Relaxed surfaces of NiMg3O4 (P4/mmm)

Miller indices refer to the conventional cell with roughly a = 3.0 Å, c = 8.4 Å. A slab's termination, or an adsorbate's site, needn't be the most stable one. Unless it was free, the lattice is the bulk crystal's, which may come from another functional.

A (001) slab (12 Mg, 4 Ni and 16 O atoms), relaxed in r2SCAN+U with the first 16 atoms held:
32
Lattice="2.9729 0 0 0 5.9457 0 0 0 29.0007" pbc="T T F"
Mg 1.486 1.486 11.334
Mg 1.486 4.459 11.334
O 0 0 11.356
O 0 2.973 11.356
Mg 0 0 13.452
O 1.486 1.486 13.452
Mg 0 2.973 13.452
O 1.486 4.459 13.452
O 0 0 15.548
O 0 2.973 15.548
Mg 1.486 1.486 15.571
Mg 1.486 4.459 15.571
Ni 0 0 17.646
O 1.486 1.486 17.646
Ni 0 2.973 17.646
O 1.486 4.459 17.646
O 0 0 7.146
O 0 2.973 7.146
Mg 1.486 1.486 7.221
Mg 1.486 4.459 7.221
Ni 0 0 9.255
O 1.486 1.486 9.267
Ni 0 2.973 9.255
O 1.486 4.459 9.267
O 0 0 19.737
Mg 1.486 1.486 19.722
O 0 2.973 19.737
Mg 1.486 4.459 19.722
Mg 0 0 21.817
Mg 0 2.973 21.817
O 1.486 1.486 21.856
O 1.486 4.459 21.856

A (110) slab (30 Mg, 10 Ni and 40 O atoms), relaxed in r2SCAN+U:
80
Lattice="8.3883 0 0 0 8.4085 0 0 0 22.7285" pbc="T T F"
O 0 4.201 7.149
O 4.194 4.203 7.146
O 0 8.406 7.149
O 4.194 8.407 7.146
Ni 0 2.098 7.198
O 2.089 2.1 7.155
Mg 4.194 2.101 7.193
O 6.3 2.1 7.155
Mg 2.074 4.202 7.192
Mg 6.314 4.202 7.192
Ni 0 6.302 7.198
O 2.089 6.304 7.155
Mg 4.194 6.305 7.193
O 6.3 6.304 7.155
Mg 2.074 8.407 7.192
Mg 6.314 8.407 7.192
Ni 0 0 9.249
Ni 0 4.204 9.249
O 2.098 -0.001 9.271
Mg 4.194 -0.001 9.264
O 6.29 -0.001 9.271
O 0 2.103 9.262
Mg 2.075 2.102 9.264
O 4.194 2.101 9.271
Mg 6.313 2.102 9.264
O 2.098 4.204 9.271
Mg 4.194 4.204 9.264
O 6.29 4.204 9.271
O 0 6.307 9.262
Mg 2.075 6.306 9.264
O 4.194 6.306 9.271
Mg 6.313 6.306 9.264
O 0 0 11.364
Mg 2.071 0 11.364
O 4.194 0 11.364
Mg 6.317 0 11.364
Ni 0 2.102 11.364
O 2.092 2.102 11.364
Mg 4.194 2.102 11.364
O 6.297 2.102 11.364
O 0 4.204 11.364
Mg 2.071 4.204 11.364
O 4.194 4.204 11.364
Mg 6.317 4.204 11.364
Ni 0 6.306 11.364
O 2.092 6.306 11.364
Mg 4.194 6.306 11.364
O 6.297 6.306 11.364
Ni 0 0 13.479
O 2.098 0.001 13.457
Mg 4.194 0.001 13.464
O 6.29 0.001 13.457
O 0 2.101 13.466
Mg 2.075 2.103 13.465
O 4.194 2.103 13.458
Mg 6.313 2.103 13.465
Ni 0 4.205 13.479
O 2.098 4.205 13.457
Mg 4.194 4.205 13.464
O 6.29 4.205 13.457
O 0 6.306 13.466
Mg 2.075 6.307 13.465
O 4.194 6.307 13.458
Mg 6.313 6.307 13.465
Mg 2.074 0.002 15.537
Mg 6.314 0.002 15.537
Ni 0 2.106 15.531
Mg 4.194 2.104 15.536
Mg 2.074 4.206 15.537
Mg 6.314 4.206 15.537
Ni 0 6.311 15.531
Mg 4.194 6.308 15.536
O 0 0.003 15.58
O 4.194 0.002 15.582
O 2.089 2.104 15.574
O 6.3 2.104 15.574
O 0 4.207 15.58
O 4.194 4.206 15.582
O 2.089 6.309 15.574
O 6.3 6.309 15.574
